Relaxed structures: Cs2Li2TiTe4

In Cs2Li2TiTe4, every Li atom was replaced by Na, K or Ag. Each began in the structure of Cs2Li2TiTe4, and the atoms and the lattice relaxed within its symmetry.

Cs2Li2TiTe4 (C222), relaxed in PBEsol (VASP):
{"group": "C222", "cell": {"a": 6.608, "b": 14.546, "c": 6.583}, "sites": [["Cs", "4k", 0.25, 0.25, 0.2637], ["Li", "2a", 0, 0, 0], ["Li", "2c", 0, 0.5, 0.5], ["Te", "8l", 0.2307, 0.3989, 0.7708], ["Ti", "2b", 0, 0.5, 0]]}

Cs2Li2TiTe4 (C222), relaxed in LDA (SIESTA):
{"group": "C222", "cell": {"a": 6.503, "b": 14.022, "c": 6.491}, "sites": [["Cs", "4k", 0.25, 0.25, 0.2645], ["Li", "2a", 0, 0, 0], ["Li", "2c", 0, 0.5, 0.5], ["Te", "8l", 0.2346, 0.3964, 0.7678], ["Ti", "2b", 0, 0.5, 0]]}

Cs2Na2TiTe4 (C222), relaxed in r2SCAN (our DFT code):
{"group": "C222", "cell": {"a": 7.251, "b": 15.039, "c": 7.145}, "sites": [["Cs", "4k", 0.25, 0.25, 0.2614], ["Na", "2a", 0, 0, 0], ["Na", "2c", 0, 0.5, 0.5], ["Te", "8l", 0.2064, 0.3943, 0.7936], ["Ti", "2b", 0, 0.5, 0]]}

Cs2Na2TiTe4 (C222), relaxed in PBEsol (VASP):
{"group": "C222", "cell": {"a": 7.187, "b": 14.616, "c": 7.06}, "sites": [["Cs", "4k", 0.25, 0.25, 0.2634], ["Na", "2a", 0, 0, 0], ["Na", "2c", 0, 0.5, 0.5], ["Te", "8l", 0.2061, 0.3904, 0.794], ["Ti", "2b", 0, 0.5, 0]]}

Cs2Na2TiTe4 (C222), relaxed in LDA (SIESTA):
{"group": "C222", "cell": {"a": 6.964, "b": 14.193, "c": 6.833}, "sites": [["Cs", "4k", 0.25, 0.25, 0.2689], ["Na", "2a", 0, 0, 0], ["Na", "2c", 0, 0.5, 0.5], ["Te", "8l", 0.2121, 0.3871, 0.789], ["Ti", "2b", 0, 0.5, 0]]}

Cs2K2TiTe4 (C222), unstable to distortion according to a learned potential, relaxed in PBEsol (VASP):
{"group": "C222", "cell": {"a": 7.824, "b": 14.985, "c": 8.239}, "sites": [["Cs", "4k", 0.25, 0.25, 0.1908], ["K", "2a", 0, 0, 0], ["K", "2c", 0, 0.5, 0.5], ["Te", "8l", 0.1807, 0.3929, 0.8169], ["Ti", "2b", 0, 0.5, 0]]}

Cs2K2TiTe4 (C222), unstable to distortion according to a learned potential, relaxed in LDA (SIESTA):
{"group": "C222", "cell": {"a": 7.591, "b": 14.212, "c": 7.665}, "sites": [["Cs", "4k", 0.25, 0.25, 0.229], ["K", "2a", 0, 0, 0], ["K", "2c", 0, 0.5, 0.5], ["Te", "8l", 0.1875, 0.3845, 0.811], ["Ti", "2b", 0, 0.5, 0]]}

Cs2Ag2TiTe4 (C222), relaxed in PBEsol (VASP):
{"group": "C222", "cell": {"a": 6.432, "b": 14.92, "c": 6.415}, "sites": [["Ag", "2a", 0, 0, 0], ["Ag", "2c", 0, 0.5, 0.5], ["Cs", "4k", 0.25, 0.25, 0.2626], ["Te", "8l", 0.2338, 0.3952, 0.7675], ["Ti", "2b", 0, 0.5, 0]]}

Cs2Ag2TiTe4 (C222), relaxed in OFR2 (VASP):
{"group": "C222", "cell": {"a": 6.471, "b": 14.95, "c": 6.452}, "sites": [["Ag", "2a", 0, 0, 0], ["Ag", "2c", 0, 0.5, 0.5], ["Cs", "4k", 0.25, 0.25, 0.2636], ["Te", "8l", 0.2324, 0.3955, 0.7689], ["Ti", "2b", 0, 0.5, 0]]}

Cs2Ag2TiTe4 (C222), relaxed in LDA (SIESTA):
{"group": "C222", "cell": {"a": 6.358, "b": 14.301, "c": 6.347}, "sites": [["Ag", "2a", 0, 0, 0], ["Ag", "2c", 0, 0.5, 0.5], ["Cs", "4k", 0.25, 0.25, 0.2637], ["Te", "8l", 0.236, 0.3909, 0.766], ["Ti", "2b", 0, 0.5, 0]]}
